Relaxed structures: Fm-3m Cu(110) on Ia-3 Mg3P2(110)

12 cells of Cu(110) on 1 of Mg3P2(110), with [2-2-1] along [1-1-1]; the film is strained by −3.2% and −3.2% in the plane and +3.4% along its normal. The learned potential PET-MAD placed the film on the substrate, for up to three pairs of terminations. DFT then relaxed up to 6 Å on each side of the interface, with the rest of the substrate held and the rest of the film rigid, and the same atoms of each slab alone.

The interface (120 Cu, 60 Mg and 40 P atoms), relaxed in r2SCAN+rVV10:
220
Lattice="10.365 0 0 -3.455 9.7722 0 0 0 46.08" pbc="T T F"
P 1.97 6.042 6.87
P 4.918 3.377 7.135
P -1.824 8.316 7.058
Mg 5.913 1.076 7.159
P 8.389 1.398 7.291
Mg 4.399 5.837 7.255
Mg 6.279 9.114 7.254
Mg -0.38 6.368 7.401
Mg 2.368 3.721 7.521
Mg 7.32 3.669 7.618
Mg -0.865 9.647 8.896
Mg 2.407 7.288 9.003
P 5.074 7.511 9.01
Mg -0.622 2.533 9.18
P -1.613 4.895 9.224
Mg 7.602 7.211 9.203
P 1.683 9.751 9.27
Mg 7.687 0.139 9.514
P 1.855 2.284 9.477
Mg 4.47 2.453 9.517
Mg 7.545 3.701 11.236
Mg 4.535 6.312 11.208
P -1.575 8.423 11.184
Mg -0.594 6.023 11.321
P 8.79 1.45 11.376
P 1.907 6.345 11.375
Mg 0.948 0.952 11.53
Mg 2.387 3.877 11.462
Mg 0.928 8.777 11.521
P 5.031 3.797 11.564
Mg 7.876 -0.001 13.205
P 8.474 5.002 13.281
Mg -2.626 7.52 13.259
Mg 4.284 2.156 13.426
P 1.727 2.443 13.48
Mg -0.829 2.73 13.535
P 5.182 7.329 13.48
Mg 2.626 7.139 13.702
P 1.891 9.657 13.68
Mg 5.944 4.887 13.756
P 8.801 1.106 15.396
Mg 1.055 1.015 15.512
Mg 2.489 3.903 15.458
Mg -0.966 5.869 15.459
P 5.019 3.434 15.596
P -1.891 8.32 15.596
Mg 6.305 1.204 15.735
Mg 5.855 8.374 15.733
Mg 0.605 8.662 15.68
P 1.564 6.223 15.796
Mg 6.081 4.79 17.436
Mg 9.31 2.413 17.491
P 1.564 2.558 17.512
P 5.182 0 17.712
P -1.728 4.886 17.712
Mg 2.85 7.458 17.657
Mg 4.06 2.314 17.767
P 5.346 7.214 17.912
Mg -2.4 7.36 17.933
Mg 0.829 4.982 17.988
P 5.346 3.549 19.628
Mg 6.305 1.11 19.744
Mg 1.055 1.398 19.691
Mg 0.605 8.568 19.689
P 8.801 1.452 19.828
P 1.891 6.338 19.828
Mg 5.855 8.757 19.912
Mg 7.876 3.904 19.965
Mg 4.421 5.869 19.966
P -1.891 8.666 20.028
Mg 4.264 2.626 21.668
Mg 0.939 4.903 21.685
P 5.004 0.112 21.754
P 1.723 2.45 21.934
Mg 7.761 7.013 21.882
P 5.188 7.304 21.933
Mg 2.63 7.623 22.003
Mg 9.54 2.294 22.113
Mg 2.475 0.022 22.198
P -1.569 4.76 22.211
P 1.893 5.981 23.829
P 5.081 3.459 23.917
Mg 5.851 8.714 23.912
Mg 5.805 0.972 23.986
Mg 4.512 5.899 23.959
P -1.91 8.349 24.002
P 8.42 1.26 24.069
Mg 2.425 3.47 24.169
Mg 7.6 3.736 24.31
Mg -0.606 6.106 24.364
Mg -0.232 1.661 25.942
Mg -0.466 9.111 25.94
Mg 2.439 6.417 26.226
P 5.015 7.287 26.187
Mg 7.45 7.91 26.264
Mg 7.62 0.745 26.358
Mg 4.603 3.342 26.356
P -1.645 4.851 26.399
P 5.276 0.04 26.461
P 2.026 2.487 26.518
Cu 8.108 2.959 27.645
Cu 0.113 3.754 27.572
Cu -0.974 6.786 27.57
Cu 1.25 0.369 27.699
Cu 3.585 1.195 27.741
Cu 4.627 5.476 27.702
Cu 6.997 5.895 27.664
Cu 3.549 8.445 27.698
Cu 2.462 4.394 27.786
Cu 1.162 7.876 27.757
Cu 5.891 9.309 27.754
Cu 5.91 1.909 27.893
Cu -0.519 1.647 28.913
Cu 1.8 2.41 29.032
Cu 6.373 4.019 29.021
Cu 0.699 5.717 28.98
Cu -2.737 8.044 28.971
Cu -0.534 8.909 29.036
Cu 7.641 0.772 29.07
Cu 4.154 3.255 29.072
Cu -1.616 4.87 29.054
Cu 2.915 6.499 29.055
Cu 5.313 7.312 29.078
Cu 1.837 9.722 29.149
Cu 1.222 0.385 30.309
Cu 3.536 1.197 30.32
Cu 8.139 2.833 30.314
Cu 0.093 3.648 30.269
Cu 4.681 5.289 30.333
Cu 7.007 6.056 30.301
Cu -1.038 6.878 30.335
Cu 3.572 8.504 30.332
Cu 5.89 9.33 30.334
Cu 5.859 1.997 30.399
Cu 2.39 4.451 30.352
Cu 1.229 7.708 30.374
Cu 7.587 0.772 31.631
Cu -0.493 1.62 31.58
Cu 1.81 2.416 31.614
Cu 4.115 3.232 31.631
Cu 6.419 4.054 31.625
Cu -1.635 4.847 31.618
Cu 0.668 5.654 31.622
Cu 2.971 6.487 31.64
Cu 5.286 7.295 31.644
Cu -2.773 8.096 31.603
Cu -0.494 8.942 31.62
Cu 1.82 9.736 31.656
Cu 1.234 0.379 32.909
Cu 3.542 1.195 32.926
Cu 5.851 2.012 32.934
Cu 8.15 2.815 32.916
Cu 0.089 3.63 32.919
Cu 2.394 4.451 32.931
Cu 4.696 5.257 32.925
Cu 7.007 6.075 32.923
Cu -1.058 6.891 32.919
Cu 1.236 7.697 32.928
Cu 3.55 8.517 32.932
Cu 5.859 9.34 32.911
Cu 7.577 0.783 34.218
Cu -0.485 1.598 34.218
Cu 1.818 2.412 34.218
Cu 4.122 3.226 34.218
Cu 6.425 4.04 34.218
Cu -1.637 4.855 34.218
Cu 0.667 5.669 34.218
Cu 2.97 6.484 34.218
Cu 5.273 7.298 34.218
Cu -2.788 8.112 34.218
Cu -0.485 8.927 34.218
Cu 1.818 9.741 34.218
Cu 1.243 0.376 35.497
Cu 3.546 1.19 35.497
Cu 5.849 2.005 35.497
Cu 8.153 2.819 35.497
Cu 0.091 3.634 35.497
Cu 2.394 4.448 35.497
Cu 4.698 5.262 35.497
Cu 7.001 6.077 35.497
Cu -1.061 6.891 35.497
Cu 1.243 7.705 35.497
Cu 3.546 8.52 35.497
Cu 5.849 9.334 35.497
Cu 7.578 0.783 36.775
Cu -0.483 1.597 36.775
Cu 1.82 2.412 36.775
Cu 4.123 3.226 36.775
Cu 6.427 4.04 36.775
Cu -1.635 4.855 36.775
Cu 0.668 5.669 36.775
Cu 2.972 6.483 36.775
Cu 5.275 7.298 36.775
Cu -2.787 8.112 36.775
Cu -0.483 8.927 36.775
Cu 1.82 9.741 36.775
Cu 1.242 0.374 38.093
Cu 3.546 1.188 38.093
Cu 5.849 2.003 38.093
Cu 8.152 2.817 38.093
Cu 0.091 3.631 38.093
Cu 2.394 4.446 38.093
Cu 4.697 5.26 38.093
Cu 7.001 6.074 38.093
Cu -1.061 6.889 38.093
Cu 1.242 7.703 38.093
Cu 3.546 8.518 38.093
Cu 5.849 9.332 38.093
Cu 7.576 0.78 39.297
Cu -0.486 1.595 39.297
Cu 1.817 2.409 39.297
Cu 4.121 3.223 39.297
Cu 6.424 4.038 39.297
Cu -1.637 4.852 39.297
Cu 0.666 5.666 39.297
Cu 2.969 6.481 39.297
Cu 5.272 7.295 39.297
Cu -2.789 8.109 39.297
Cu -0.486 8.924 39.297
Cu 1.817 9.738 39.297

The slab of Ia-3 Mg3P2(110) alone (60 Mg and 40 P atoms), relaxed in r2SCAN+rVV10:
100
Lattice="10.365 0 0 -3.455 9.7722 0 0 0 33.6" pbc="T T F"
P 1.97 6.042 7.043
P -1.824 8.316 7.231
Mg 5.913 1.076 7.332
P 4.918 3.377 7.308
Mg 4.399 5.837 7.428
Mg 6.279 9.114 7.427
P 8.389 1.398 7.464
Mg -0.38 6.368 7.574
Mg 2.368 3.721 7.694
Mg 7.32 3.669 7.791
Mg -0.865 9.647 9.069
Mg 2.407 7.288 9.176
P 5.074 7.511 9.183
Mg -0.622 2.533 9.353
P -1.613 4.895 9.397
Mg 7.602 7.211 9.376
P 1.683 9.751 9.443
P 1.855 2.284 9.65
Mg 7.687 0.139 9.687
Mg 4.47 2.453 9.69
Mg 7.545 3.701 11.409
Mg 4.535 6.312 11.381
P -1.575 8.423 11.357
P 8.79 1.45 11.549
Mg -0.594 6.023 11.495
P 1.907 6.345 11.548
Mg 2.387 3.877 11.635
Mg 0.948 0.952 11.703
P 5.031 3.797 11.737
Mg 0.928 8.777 11.694
Mg 7.876 -0.001 13.378
Mg -2.626 7.52 13.432
P 8.474 5.002 13.454
Mg 4.284 2.156 13.599
P 1.727 2.443 13.653
Mg -0.829 2.73 13.708
P 5.182 7.329 13.653
Mg 5.944 4.887 13.929
Mg 2.626 7.139 13.875
P 1.891 9.657 13.853
P 8.801 1.106 15.569
Mg 2.489 3.903 15.631
Mg -0.966 5.869 15.632
Mg 1.055 1.015 15.685
P 5.019 3.434 15.769
P -1.891 8.32 15.769
Mg 6.305 1.204 15.908
Mg 5.855 8.374 15.906
Mg 0.605 8.662 15.853
P 1.564 6.223 15.969
Mg 6.081 4.79 17.609
Mg 9.31 2.413 17.664
P 1.564 2.558 17.685
Mg 2.85 7.458 17.83
P 5.182 0 17.885
Mg 4.06 2.314 17.94
P -1.728 4.886 17.885
P 5.346 7.214 18.085
Mg -2.4 7.36 18.106
Mg 0.829 4.982 18.161
P 5.346 3.549 19.801
Mg 6.305 1.11 19.917
Mg 1.055 1.398 19.864
Mg 0.605 8.568 19.862
P 8.801 1.452 20.001
P 1.891 6.338 20.001
Mg 7.876 3.904 20.138
Mg 4.421 5.869 20.139
Mg 5.855 8.757 20.085
P -1.891 8.666 20.201
Mg 0.94 4.889 21.828
P 5.013 0.125 21.928
Mg 4.274 2.642 21.889
P 1.726 2.445 22.107
Mg 7.742 7.023 22.064
P 5.188 7.346 22.108
Mg 2.628 7.625 22.154
Mg 9.535 2.27 22.343
P -1.568 4.762 22.309
Mg -0.992 9.762 22.395
P 1.892 5.99 24.008
Mg 5.977 1.04 24.081
Mg 4.496 5.936 24.146
Mg 5.922 8.788 24.121
P 5.062 3.486 24.207
P -1.913 8.286 24.295
Mg 2.414 3.466 24.388
Mg 7.558 3.841 24.42
P 8.56 1.394 24.531
Mg -0.601 6.039 24.456
Mg 2.659 0.107 25.846
Mg 2.417 7.476 25.908
Mg -0.357 2.866 26.14
Mg 7.303 6.825 26.175
P 4.933 7.453 26.198
Mg 7.658 0.035 26.426
P 5.178 0.055 26.362
Mg 4.407 2.465 26.433
P -1.682 4.889 26.424
P 1.972 2.348 26.602

The strained slab of Fm-3m Cu(110) alone (120 Cu atoms), relaxed in r2SCAN+rVV10:
120
Lattice="10.365 0 0 -3.455 9.7722 0 0 0 25.6" pbc="T T F"
Cu 1.234 0.354 7
Cu 3.537 1.168 7
Cu 5.84 1.982 7
Cu 8.144 2.797 7
Cu 0.082 3.611 7
Cu 2.385 4.425 7
Cu 4.689 5.24 7
Cu 6.992 6.054 7
Cu -1.07 6.869 7
Cu 1.233 7.683 7
Cu 3.537 8.497 7
Cu 5.84 9.312 7
Cu 7.568 0.761 8.209
Cu -0.494 1.575 8.209
Cu 1.809 2.39 8.209
Cu 4.113 3.204 8.209
Cu 6.416 4.018 8.209
Cu -1.646 4.833 8.209
Cu 0.658 5.647 8.209
Cu 2.961 6.461 8.209
Cu 5.264 7.276 8.209
Cu -2.797 8.09 8.209
Cu -0.494 8.904 8.209
Cu 1.809 9.719 8.209
Cu 1.234 0.354 9.55
Cu 3.537 1.168 9.55
Cu 5.84 1.982 9.55
Cu 8.144 2.797 9.55
Cu 0.082 3.611 9.55
Cu 2.385 4.425 9.55
Cu 4.689 5.24 9.55
Cu 6.992 6.054 9.55
Cu -1.07 6.869 9.55
Cu 1.234 7.683 9.55
Cu 3.537 8.497 9.55
Cu 5.84 9.312 9.55
Cu 7.568 0.761 10.839
Cu -0.494 1.575 10.839
Cu 1.809 2.389 10.839
Cu 4.113 3.204 10.839
Cu 6.416 4.018 10.839
Cu -1.646 4.832 10.839
Cu 0.658 5.647 10.839
Cu 2.961 6.461 10.839
Cu 5.264 7.276 10.839
Cu -2.797 8.09 10.839
Cu -0.494 8.904 10.839
Cu 1.809 9.719 10.839
Cu 1.233 0.353 12.146
Cu 3.537 1.168 12.146
Cu 5.84 1.982 12.146
Cu 8.143 2.796 12.146
Cu 0.082 3.611 12.146
Cu 2.385 4.425 12.146
Cu 4.688 5.24 12.146
Cu 6.992 6.054 12.146
Cu -1.07 6.868 12.146
Cu 1.233 7.683 12.146
Cu 3.537 8.497 12.146
Cu 5.84 9.311 12.146
Cu 7.567 0.761 13.441
Cu -0.494 1.575 13.441
Cu 1.809 2.389 13.441
Cu 4.112 3.204 13.441
Cu 6.416 4.018 13.441
Cu -1.646 4.832 13.441
Cu 0.657 5.647 13.441
Cu 2.961 6.461 13.441
Cu 5.264 7.275 13.441
Cu -2.798 8.09 13.441
Cu -0.494 8.904 13.441
Cu 1.809 9.719 13.441
Cu 1.234 0.353 14.72
Cu 3.537 1.168 14.72
Cu 5.84 1.982 14.72
Cu 8.143 2.797 14.72
Cu 0.082 3.611 14.72
Cu 2.385 4.425 14.72
Cu 4.688 5.24 14.72
Cu 6.992 6.054 14.72
Cu -1.07 6.868 14.72
Cu 1.233 7.683 14.72
Cu 3.537 8.497 14.72
Cu 5.84 9.311 14.72
Cu 7.569 0.76 15.998
Cu -0.493 1.575 15.998
Cu 1.811 2.389 15.998
Cu 4.114 3.204 15.998
Cu 6.417 4.018 15.998
Cu -1.644 4.832 15.998
Cu 0.659 5.647 15.998
Cu 2.962 6.461 15.998
Cu 5.266 7.275 15.998
Cu -2.796 8.09 15.998
Cu -0.493 8.904 15.998
Cu 1.811 9.718 15.998
Cu 1.233 0.351 17.315
Cu 3.536 1.166 17.315
Cu 5.84 1.98 17.315
Cu 8.143 2.795 17.315
Cu 0.081 3.609 17.315
Cu 2.384 4.423 17.315
Cu 4.688 5.238 17.315
Cu 6.991 6.052 17.315
Cu -1.071 6.866 17.315
Cu 1.233 7.681 17.315
Cu 3.536 8.495 17.315
Cu 5.84 9.309 17.315
Cu 7.566 0.758 18.52
Cu -0.495 1.572 18.52
Cu 1.808 2.386 18.52
Cu 4.112 3.201 18.52
Cu 6.415 4.015 18.52
Cu -1.647 4.83 18.52
Cu 0.656 5.644 18.52
Cu 2.96 6.458 18.52
Cu 5.263 7.273 18.52
Cu -2.799 8.087 18.52
Cu -0.495 8.901 18.52
Cu 1.808 9.716 18.52

The interface (120 Cu, 60 Mg and 40 P atoms), relaxed in r2SCAN+rVV10:
220
Lattice="10.365 0 0 -3.455 9.7722 0 0 0 46.08" pbc="T T F"
P 4.991 0.206 6.881
Mg 4.308 2.537 7.022
Mg 0.942 4.81 7.034
P 5.168 7.393 7.038
P 1.788 2.481 7.109
P -1.514 4.699 7.261
Mg 7.427 6.688 7.295
Mg 2.829 7.98 7.321
Mg 2.648 0.105 7.614
Mg -0.648 2.337 7.568
P 1.909 6.114 8.934
Mg 4.548 5.986 9.037
Mg 5.895 8.783 9.002
Mg 5.914 1.007 9.07
P 5.062 3.515 9.243
P -1.925 8.296 9.167
Mg 7.559 3.778 9.303
Mg -0.598 6.092 9.342
P 8.465 1.343 9.438
Mg 2.455 3.569 9.377
Mg 2.422 7.316 11.12
P 5.008 7.455 11.15
Mg -0.837 9.653 11.065
P 5.178 0.009 11.345
Mg -0.607 2.58 11.306
P -1.721 4.902 11.342
Mg 7.49 7.204 11.393
P 1.894 2.333 11.517
Mg 4.51 2.474 11.55
Mg 7.739 0.096 11.604
P -1.564 8.435 13.245
Mg 7.515 3.682 13.306
Mg 4.51 6.284 13.308
P 8.801 1.452 13.445
Mg -0.605 5.996 13.36
P 1.891 6.338 13.445
Mg 2.4 3.871 13.529
Mg 0.966 0.983 13.583
P 5.019 3.78 13.644
Mg 0.966 8.79 13.582
Mg 7.876 -0.001 15.285
Mg -2.626 7.52 15.339
P 8.474 5.002 15.361
Mg 4.284 2.156 15.506
P 1.727 2.443 15.56
Mg -0.829 2.73 15.615
P 5.182 7.329 15.56
Mg 5.944 4.887 15.836
Mg 2.626 7.139 15.781
P 1.891 9.657 15.76
P 8.801 1.106 17.476
Mg 2.489 3.903 17.537
Mg -0.966 5.869 17.539
Mg 1.055 1.015 17.592
P 5.019 3.434 17.676
P -1.891 8.32 17.676
Mg 6.305 1.204 17.815
Mg 5.855 8.374 17.813
Mg 0.605 8.662 17.76
P 1.564 6.223 17.876
Mg 6.081 4.79 19.516
Mg 9.31 2.413 19.571
P 1.564 2.558 19.592
Mg 2.85 7.458 19.737
P 5.182 0 19.792
Mg 4.06 2.314 19.846
P -1.728 4.886 19.792
P 5.346 7.214 19.992
Mg -2.4 7.36 20.013
Mg 0.829 4.982 20.067
P 5.345 3.533 21.709
Mg 6.327 1.097 21.795
Mg 1.044 1.389 21.755
Mg 0.598 8.569 21.762
P 8.807 1.459 21.945
P 1.887 6.351 21.923
Mg 7.869 3.883 22.006
Mg 4.394 5.84 21.977
Mg 5.864 8.771 21.957
P -1.885 8.687 22.122
P 5.019 0.123 23.769
Mg 4.312 2.577 23.804
Mg 1.034 4.922 23.798
P 1.736 2.481 23.924
P 5.202 7.272 23.907
Mg 7.813 7.12 24.002
P -1.552 4.811 24.108
Mg 2.654 7.682 24.102
Mg 2.515 0.037 24.379
Mg 9.517 2.27 24.353
Mg 4.302 5.546 25.462
Mg 6.017 0.52 26.041
Mg 7.208 4.407 26.08
P 1.903 6.163 26.125
Mg 5.871 7.896 26.237
P 4.94 3.238 26.262
Mg -0.541 5.515 26.292
P -1.947 8.488 26.317
Mg 2.241 2.723 26.354
P 8.516 1.306 26.503
Cu 2.127 8.112 27.532
Cu 10.207 0.092 27.623
Cu 2.219 0.53 27.656
Cu 6.74 2.436 27.711
Cu 9.103 3.268 27.678
Cu 3.23 4.94 27.711
Cu 7.816 6.606 27.651
Cu -0.27 7.589 27.723
Cu 4.341 9.162 27.737
Cu 4.356 1.619 27.766
Cu 5.571 5.736 27.769
Cu 0.949 4.2 27.903
Cu 3.843 7.029 28.948
Cu 6.106 0.419 29.019
Cu 0.462 2.049 28.958
Cu 2.675 2.844 29.023
Cu 4.988 3.698 29.009
Cu 7.328 4.526 28.968
Cu -0.816 5.397 28.991
Cu 1.485 6.265 29.027
Cu 6.086 7.825 29.01
Cu 8.488 1.303 29.067
Cu -1.988 8.576 29.136
Cu 0.449 9.391 29.095
Cu 3.247 4.959 30.242
Cu 10.166 0.072 30.322
Cu 2.13 0.838 30.324
Cu 6.723 2.491 30.287
Cu 9.05 3.324 30.32
Cu 0.953 4.144 30.341
Cu 5.556 5.746 30.301
Cu 7.827 6.551 30.338
Cu -0.214 7.387 30.336
Cu 4.404 9.024 30.338
Cu 4.42 1.684 30.352
Cu 2.14 8.181 30.35
Cu 6.145 0.469 31.619
Cu 8.444 1.288 31.618
Cu 0.395 2.089 31.591
Cu 2.687 2.913 31.6
Cu 4.984 3.726 31.598
Cu 7.292 4.511 31.592
Cu -0.78 5.356 31.614
Cu 1.536 6.156 31.619
Cu 3.844 6.959 31.601
Cu 6.133 7.793 31.611
Cu -1.925 8.6 31.648
Cu 0.391 9.408 31.638
Cu 10.168 0.058 32.913
Cu 2.114 0.878 32.911
Cu 4.412 1.685 32.911
Cu 6.713 2.502 32.911
Cu 9.023 3.314 32.909
Cu 0.956 4.122 32.909
Cu 3.264 4.937 32.901
Cu 5.57 5.751 32.901
Cu 7.863 6.556 32.913
Cu -0.19 7.376 32.922
Cu 2.117 8.195 32.912
Cu 4.41 9.005 32.913
Cu 6.141 0.46 34.204
Cu 8.445 1.274 34.204
Cu 0.383 2.089 34.204
Cu 2.686 2.903 34.204
Cu 4.99 3.717 34.204
Cu 7.293 4.532 34.204
Cu -0.769 5.346 34.204
Cu 1.535 6.16 34.204
Cu 3.838 6.975 34.204
Cu 6.141 7.789 34.204
Cu -1.92 8.603 34.204
Cu 0.383 9.418 34.204
Cu 10.172 0.053 35.484
Cu 2.111 0.867 35.484
Cu 4.414 1.681 35.484
Cu 6.717 2.496 35.484
Cu 9.021 3.31 35.484
Cu 0.959 4.125 35.484
Cu 3.262 4.939 35.484
Cu 5.566 5.753 35.484
Cu 7.869 6.568 35.484
Cu -0.193 7.382 35.484
Cu 2.111 8.196 35.484
Cu 4.414 9.011 35.484
Cu 6.143 0.46 36.761
Cu 8.446 1.274 36.761
Cu 0.385 2.088 36.761
Cu 2.688 2.903 36.761
Cu 4.991 3.717 36.761
Cu 7.295 4.532 36.761
Cu -0.767 5.346 36.761
Cu 1.536 6.16 36.761
Cu 3.84 6.975 36.761
Cu 6.143 7.789 36.761
Cu -1.919 8.603 36.761
Cu 0.385 9.418 36.761
Cu 10.172 0.051 38.079
Cu 2.11 0.865 38.079
Cu 4.413 1.68 38.079
Cu 6.717 2.494 38.079
Cu 9.02 3.308 38.079
Cu 0.958 4.123 38.079
Cu 3.262 4.937 38.079
Cu 5.565 5.751 38.079
Cu 7.868 6.566 38.079
Cu -0.193 7.38 38.079
Cu 2.11 8.194 38.079
Cu 4.413 9.009 38.079
Cu 6.14 0.457 39.284
Cu 8.444 1.271 39.284
Cu 0.382 2.086 39.284
Cu 2.685 2.9 39.284
Cu 4.989 3.715 39.284
Cu 7.292 4.529 39.284
Cu -0.77 5.343 39.284
Cu 1.534 6.158 39.284
Cu 3.837 6.972 39.284
Cu 6.14 7.786 39.284
Cu -1.921 8.601 39.284
Cu 0.382 9.415 39.284

The slab of Ia-3 Mg3P2(110) alone (60 Mg and 40 P atoms), relaxed in r2SCAN+rVV10:
100
Lattice="10.365 0 0 -3.455 9.7722 0 0 0 33.6" pbc="T T F"
P 4.991 0.206 7.039
Mg 4.308 2.537 7.18
Mg 0.942 4.81 7.192
P 5.168 7.393 7.195
P 1.788 2.481 7.266
P -1.514 4.699 7.418
Mg 7.427 6.688 7.452
Mg 2.829 7.98 7.479
Mg -0.648 2.337 7.725
Mg 2.648 0.105 7.772
P 1.909 6.114 9.092
Mg 5.914 1.007 9.227
Mg 4.548 5.986 9.195
Mg 5.895 8.783 9.16
P -1.925 8.296 9.325
P 5.062 3.515 9.4
Mg 2.455 3.569 9.535
Mg 7.559 3.778 9.46
Mg -0.598 6.092 9.499
P 8.465 1.343 9.596
Mg -0.837 9.653 11.223
Mg 2.422 7.316 11.277
P 5.008 7.455 11.307
P 5.178 0.009 11.503
Mg -0.607 2.58 11.463
P -1.721 4.902 11.499
Mg 7.49 7.204 11.55
P 1.894 2.333 11.674
Mg 4.51 2.474 11.707
Mg 7.739 0.096 11.762
P -1.564 8.435 13.402
Mg 7.515 3.682 13.464
Mg -0.605 5.996 13.518
Mg 4.51 6.284 13.465
P 8.801 1.452 13.602
P 1.891 6.338 13.602
Mg 0.966 0.983 13.741
Mg 2.4 3.871 13.686
Mg 0.966 8.79 13.739
P 5.019 3.78 13.802
Mg 7.876 -0.001 15.442
P 8.474 5.002 15.518
Mg -2.626 7.52 15.497
Mg 4.284 2.156 15.663
P 1.727 2.443 15.718
P 5.182 7.329 15.718
Mg -0.829 2.73 15.773
Mg 2.626 7.139 15.939
P 1.891 9.657 15.918
Mg 5.944 4.887 15.994
P 8.801 1.106 17.634
Mg 1.055 1.015 17.75
Mg 2.489 3.903 17.695
Mg -0.966 5.869 17.697
P 5.019 3.434 17.834
P -1.891 8.32 17.834
Mg 0.605 8.662 17.918
Mg 6.305 1.204 17.972
P 1.564 6.223 18.034
Mg 5.855 8.374 17.971
Mg 9.31 2.413 19.728
P 1.564 2.558 19.75
Mg 6.081 4.79 19.674
P 5.182 0 19.95
P -1.728 4.886 19.95
Mg 2.85 7.458 19.895
Mg 4.06 2.314 20.004
P 5.346 7.214 20.149
Mg 0.829 4.982 20.225
Mg -2.4 7.36 20.171
Mg 1.061 1.366 21.918
P 5.358 3.563 21.871
Mg 0.581 8.548 21.91
Mg 6.317 1.1 21.977
P 8.804 1.473 22.064
P 1.891 6.33 22.062
Mg 5.872 8.777 22.122
Mg 7.897 3.937 22.228
Mg 4.426 5.896 22.204
P -1.902 8.653 22.259
Mg 4.279 2.602 23.928
Mg 1.031 4.855 23.93
P 4.989 0.08 23.966
P 1.72 2.398 24.177
Mg 7.718 7.121 24.236
P 5.151 7.431 24.22
Mg 2.589 7.593 24.258
Mg 9.521 2.243 24.44
P -1.522 4.837 24.433
Mg -0.987 9.729 24.55
Mg 4.463 5.684 25.831
Mg 6.16 1.027 25.934
Mg 6.117 9.076 26.046
Mg 7.474 3.644 26.172
P 1.976 5.941 26.154
Mg -0.423 6.489 26.187
P 4.993 3.323 26.32
Mg 2.486 3.489 26.293
P -1.926 8.364 26.388
P 8.489 1.421 26.583
